Relaxed structures from a DFT study of Mo(C6H6) adsorbed on Mo(111)

They can include metastable forms and reference structures, such as a clean host or a free molecule. Learned potentials proposed many of the starting structures, and made any amorphous part.

A slab (C6H6Mo85), relaxed in rev-vdW-DF2 with the first 42 atoms held:
97
Lattice="11.7814 0 0 -5.8907 10.203 0 0 0 27.5" pbc="T T F"
Mo 9.257 0.486 6
Mo 1.683 1.943 6
Mo 5.891 3.401 6
Mo -1.683 4.859 6
Mo 2.525 6.316 6
Mo 6.732 7.774 6
Mo -0.841 9.231 6
Mo 6.732 0.972 6.909
Mo -0.841 2.429 6.909
Mo 3.366 3.887 6.909
Mo 7.574 5.344 6.909
Mo 0 6.802 6.909
Mo 4.208 8.26 6.909
Mo -3.366 9.717 6.909
Mo 0 0 7.818
Mo 4.208 1.458 7.818
Mo 8.415 2.915 7.818
Mo 0.842 4.373 7.818
Mo 5.049 5.83 7.818
Mo -2.525 7.288 7.818
Mo 1.683 8.745 7.818
Mo 9.257 0.486 8.727
Mo 1.683 1.943 8.727
Mo 5.891 3.401 8.727
Mo -1.683 4.859 8.727
Mo 2.525 6.316 8.727
Mo 6.732 7.774 8.727
Mo -0.841 9.231 8.727
Mo 6.732 0.972 9.636
Mo -0.841 2.429 9.636
Mo 3.366 3.887 9.636
Mo 7.574 5.344 9.636
Mo 0 6.802 9.636
Mo 4.208 8.26 9.636
Mo -3.366 9.717 9.636
Mo 0 0 10.545
Mo 4.208 1.458 10.545
Mo 8.415 2.915 10.545
Mo 0.842 4.373 10.545
Mo 5.049 5.83 10.545
Mo -2.525 7.288 10.545
Mo 1.683 8.745 10.545
Mo 9.257 0.488 11.465
Mo 1.684 1.949 11.475
Mo 5.886 3.4 11.475
Mo -1.684 4.861 11.469
Mo 2.526 6.307 11.454
Mo 6.731 7.772 11.466
Mo -0.841 9.234 11.459
Mo 6.731 0.973 12.387
Mo -0.843 2.428 12.392
Mo 3.365 3.89 12.396
Mo 7.569 5.337 12.391
Mo -0.015 6.792 12.37
Mo 4.216 8.264 12.375
Mo -3.364 9.717 12.384
Mo 4.184 1.482 13.303
Mo 8.42 2.919 13.293
Mo 0.862 4.372 13.311
Mo 5.025 5.816 13.314
Mo -2.531 7.287 13.289
Mo 1.681 8.741 13.296
Mo 5.891 10.193 13.292
Mo 2.51 6.348 14.123
Mo 1.668 1.952 14.242
Mo 5.888 3.388 14.245
Mo -0.826 9.217 14.233
Mo 9.248 0.487 14.261
Mo -1.679 4.853 14.264
Mo 6.728 7.749 14.254
Mo 6.712 0.994 15.015
Mo -0.836 2.415 15.021
Mo 7.572 5.33 15.021
Mo -0.042 6.813 15.041
Mo 4.222 8.288 15.043
Mo -3.364 9.717 15.01
Mo 3.367 3.857 15.224
Mo 8.426 2.925 15.743
Mo 4.237 1.317 15.794
Mo -2.531 7.302 15.758
Mo 1.674 8.732 15.838
Mo 5.882 10.188 15.756
Mo 0.789 4.426 15.89
Mo 5.053 5.909 15.89
Mo 2.474 6.445 16.631
C 3.616 3.133 17.318
C 2.199 3.412 17.532
C 4.56 4.224 17.531
H 1.551 2.533 17.622
H 5.613 3.934 17.61
H 3.962 2.128 17.713
C 1.78 4.647 18.178
C 4.133 5.455 18.176
C 2.769 5.598 18.624
H 0.804 4.668 18.673
H 4.892 6.072 18.669
H 2.52 6.327 19.398

A slab (C6H6Mo85), relaxed in rev-vdW-DF2 with the first 42 atoms held:
97
Lattice="11.7814 0 0 -5.8907 10.203 0 0 0 27.5" pbc="T T F"
Mo 9.257 0.486 6
Mo 1.683 1.943 6
Mo 5.891 3.401 6
Mo -1.683 4.859 6
Mo 2.525 6.316 6
Mo 6.732 7.774 6
Mo -0.841 9.231 6
Mo 6.732 0.972 6.909
Mo -0.841 2.429 6.909
Mo 3.366 3.887 6.909
Mo 7.574 5.344 6.909
Mo 0 6.802 6.909
Mo 4.208 8.26 6.909
Mo -3.366 9.717 6.909
Mo 0 0 7.818
Mo 4.208 1.458 7.818
Mo 8.415 2.915 7.818
Mo 0.842 4.373 7.818
Mo 5.049 5.83 7.818
Mo -2.525 7.288 7.818
Mo 1.683 8.745 7.818
Mo 9.257 0.486 8.727
Mo 1.683 1.943 8.727
Mo 5.891 3.401 8.727
Mo -1.683 4.859 8.727
Mo 2.525 6.316 8.727
Mo 6.732 7.774 8.727
Mo -0.841 9.231 8.727
Mo 6.732 0.972 9.636
Mo -0.841 2.429 9.636
Mo 3.366 3.887 9.636
Mo 7.574 5.344 9.636
Mo 0 6.802 9.636
Mo 4.208 8.26 9.636
Mo -3.366 9.717 9.636
Mo 0 0 10.545
Mo 4.208 1.458 10.545
Mo 8.415 2.915 10.545
Mo 0.842 4.373 10.545
Mo 5.049 5.83 10.545
Mo -2.525 7.288 10.545
Mo 1.683 8.745 10.545
Mo 9.255 0.488 11.471
Mo 1.683 1.944 11.47
Mo 5.889 3.403 11.456
Mo -1.683 4.857 11.466
Mo 2.526 6.318 11.467
Mo 6.732 7.773 11.469
Mo -0.842 9.233 11.466
Mo 6.736 0.959 12.398
Mo -0.839 2.423 12.399
Mo 3.355 3.884 12.397
Mo 7.578 5.346 12.399
Mo -0.001 6.798 12.395
Mo 4.207 8.259 12.4
Mo -3.371 9.712 12.399
Mo 11.776 -0.001 13.286
Mo 4.201 1.454 13.29
Mo 8.411 2.913 13.293
Mo 0.844 4.377 13.288
Mo 5.047 5.829 13.292
Mo -2.53 7.279 13.287
Mo 1.671 8.746 13.288
Mo 5.885 3.395 14.195
Mo 9.255 0.478 14.31
Mo 1.666 1.941 14.307
Mo -1.682 4.847 14.293
Mo 2.527 6.324 14.3
Mo 6.726 7.78 14.308
Mo -0.859 9.228 14.296
Mo 6.726 0.959 15.049
Mo -0.826 2.426 15.028
Mo 3.355 3.886 15.045
Mo 7.578 5.344 15.046
Mo -0.008 6.799 15.019
Mo 4.196 8.278 15.029
Mo -3.385 9.697 15.027
Mo 11.774 0.001 15.745
Mo 0.832 4.387 15.749
Mo 1.665 8.729 15.748
Mo 4.185 1.443 15.777
Mo 8.423 2.908 15.78
Mo 5.036 5.84 15.777
Mo -2.518 7.281 15.75
Mo 5.887 3.396 16.791
H 6.245 0.91 18.644
C 4.769 2.518 18.645
C 7.211 2.867 18.641
H 3.557 4.332 18.646
C 7.008 4.276 18.65
C 5.687 4.806 18.642
H 7.865 4.949 18.638
H 3.909 1.844 18.685
C 6.091 1.989 18.653
H 8.225 2.459 18.679
C 4.569 3.926 18.655
H 5.534 5.888 18.68

A slab (C6H6Mo85), relaxed in rev-vdW-DF2 with the first 42 atoms held:
97
Lattice="11.7814 0 0 -5.8907 10.203 0 0 0 27.5" pbc="T T F"
Mo 9.257 0.486 6
Mo 1.683 1.943 6
Mo 5.891 3.401 6
Mo -1.683 4.859 6
Mo 2.525 6.316 6
Mo 6.732 7.774 6
Mo -0.841 9.231 6
Mo 6.732 0.972 6.909
Mo -0.841 2.429 6.909
Mo 3.366 3.887 6.909
Mo 7.574 5.344 6.909
Mo 0 6.802 6.909
Mo 4.208 8.26 6.909
Mo -3.366 9.717 6.909
Mo 0 0 7.818
Mo 4.208 1.458 7.818
Mo 8.415 2.915 7.818
Mo 0.842 4.373 7.818
Mo 5.049 5.83 7.818
Mo -2.525 7.288 7.818
Mo 1.683 8.745 7.818
Mo 9.257 0.486 8.727
Mo 1.683 1.943 8.727
Mo 5.891 3.401 8.727
Mo -1.683 4.859 8.727
Mo 2.525 6.316 8.727
Mo 6.732 7.774 8.727
Mo -0.841 9.231 8.727
Mo 6.732 0.972 9.636
Mo -0.841 2.429 9.636
Mo 3.366 3.887 9.636
Mo 7.574 5.344 9.636
Mo 0 6.802 9.636
Mo 4.208 8.26 9.636
Mo -3.366 9.717 9.636
Mo 0 0 10.545
Mo 4.208 1.458 10.545
Mo 8.415 2.915 10.545
Mo 0.842 4.373 10.545
Mo 5.049 5.83 10.545
Mo -2.525 7.288 10.545
Mo 1.683 8.745 10.545
Mo 2.524 6.312 11.447
Mo 9.257 0.486 11.466
Mo 1.686 1.949 11.474
Mo 5.887 3.399 11.479
Mo -1.683 4.863 11.466
Mo 6.731 7.774 11.469
Mo -0.842 9.234 11.461
Mo 6.725 0.972 12.398
Mo -0.845 2.43 12.394
Mo 3.369 3.893 12.377
Mo 7.568 5.338 12.394
Mo -0.012 6.796 12.373
Mo 4.215 8.267 12.385
Mo -3.37 9.719 12.39
Mo 4.181 1.475 13.3
Mo 8.415 2.913 13.287
Mo 0.862 4.378 13.307
Mo 5.034 5.817 13.295
Mo -2.528 7.292 13.295
Mo 1.675 8.739 13.301
Mo 5.887 10.191 13.293
Mo 2.538 6.332 14.128
Mo 5.874 3.404 14.244
Mo 9.247 0.495 14.273
Mo 1.664 1.968 14.273
Mo -1.686 4.859 14.263
Mo 6.696 7.733 14.274
Mo -0.841 9.234 14.253
Mo 6.702 0.989 15.019
Mo -0.846 2.423 15.024
Mo 7.581 5.335 15.016
Mo -0.022 6.806 15.045
Mo 4.209 8.294 15.049
Mo -3.374 9.719 15.011
Mo 3.387 3.866 15.188
Mo 8.431 2.919 15.734
Mo 4.17 1.377 15.786
Mo 0.752 4.432 15.826
Mo -2.526 7.302 15.757
Mo 1.67 8.732 15.819
Mo 5.884 10.195 15.755
Mo 5.084 5.867 15.971
Mo 2.534 6.352 16.623
C 3.69 3.262 17.364
H 5.878 3.18 17.476
C 5.016 3.842 17.584
H 3.583 2.204 17.734
C 2.536 4.11 17.779
H 1.602 3.559 17.993
C 5.218 5.125 18.109
H 6.223 5.428 18.417
C 4.067 5.947 18.445
C 2.773 5.311 18.534
H 4.243 6.854 19.024
H 1.996 5.707 19.194

A slab (C6H6Mo85), relaxed in rev-vdW-DF2 with the first 42 atoms held:
97
Lattice="11.7814 0 0 -5.8907 10.203 0 0 0 27.5" pbc="T T F"
Mo 9.257 0.486 6
Mo 1.683 1.943 6
Mo 5.891 3.401 6
Mo -1.683 4.859 6
Mo 2.525 6.316 6
Mo 6.732 7.774 6
Mo -0.841 9.231 6
Mo 6.732 0.972 6.909
Mo -0.841 2.429 6.909
Mo 3.366 3.887 6.909
Mo 7.574 5.344 6.909
Mo 0 6.802 6.909
Mo 4.208 8.26 6.909
Mo -3.366 9.717 6.909
Mo 0 0 7.818
Mo 4.208 1.458 7.818
Mo 8.415 2.915 7.818
Mo 0.842 4.373 7.818
Mo 5.049 5.83 7.818
Mo -2.525 7.288 7.818
Mo 1.683 8.745 7.818
Mo 9.257 0.486 8.727
Mo 1.683 1.943 8.727
Mo 5.891 3.401 8.727
Mo -1.683 4.859 8.727
Mo 2.525 6.316 8.727
Mo 6.732 7.774 8.727
Mo -0.841 9.231 8.727
Mo 6.732 0.972 9.636
Mo -0.841 2.429 9.636
Mo 3.366 3.887 9.636
Mo 7.574 5.344 9.636
Mo 0 6.802 9.636
Mo 4.208 8.26 9.636
Mo -3.366 9.717 9.636
Mo 0 0 10.545
Mo 4.208 1.458 10.545
Mo 8.415 2.915 10.545
Mo 0.842 4.373 10.545
Mo 5.049 5.83 10.545
Mo -2.525 7.288 10.545
Mo 1.683 8.745 10.545
Mo 9.255 0.488 11.471
Mo 1.683 1.944 11.469
Mo 5.889 3.403 11.456
Mo -1.683 4.857 11.466
Mo 2.526 6.318 11.467
Mo 6.732 7.773 11.469
Mo -0.842 9.233 11.466
Mo 6.736 0.959 12.398
Mo -0.839 2.423 12.399
Mo 3.355 3.884 12.397
Mo 7.578 5.346 12.399
Mo -0.001 6.798 12.394
Mo 4.207 8.259 12.4
Mo -3.371 9.712 12.399
Mo 11.776 0 13.286
Mo 4.201 1.454 13.29
Mo 8.411 2.913 13.293
Mo 0.844 4.377 13.288
Mo 5.047 5.829 13.292
Mo -2.53 7.279 13.287
Mo 1.671 8.746 13.287
Mo 5.885 3.395 14.194
Mo 9.255 0.478 14.31
Mo 1.666 1.941 14.307
Mo -1.682 4.847 14.293
Mo 2.527 6.324 14.3
Mo 6.726 7.78 14.308
Mo -0.859 9.228 14.296
Mo 6.726 0.959 15.049
Mo -0.826 2.426 15.028
Mo 3.355 3.886 15.045
Mo 7.578 5.344 15.046
Mo -0.008 6.799 15.019
Mo 4.196 8.278 15.029
Mo -3.385 9.697 15.027
Mo 11.774 0.001 15.744
Mo 0.832 4.387 15.749
Mo 1.665 8.729 15.748
Mo 4.186 1.443 15.777
Mo 8.423 2.908 15.78
Mo 5.036 5.839 15.776
Mo -2.518 7.281 15.75
Mo 5.887 3.396 16.79
H 6.221 0.907 18.643
C 4.761 2.529 18.644
C 7.206 2.854 18.64
C 7.016 4.265 18.648
H 3.567 4.355 18.646
C 5.701 4.808 18.641
H 7.88 4.93 18.637
H 3.894 1.863 18.683
C 6.078 1.987 18.652
H 8.216 2.436 18.678
C 4.574 3.939 18.653
H 5.558 5.892 18.678
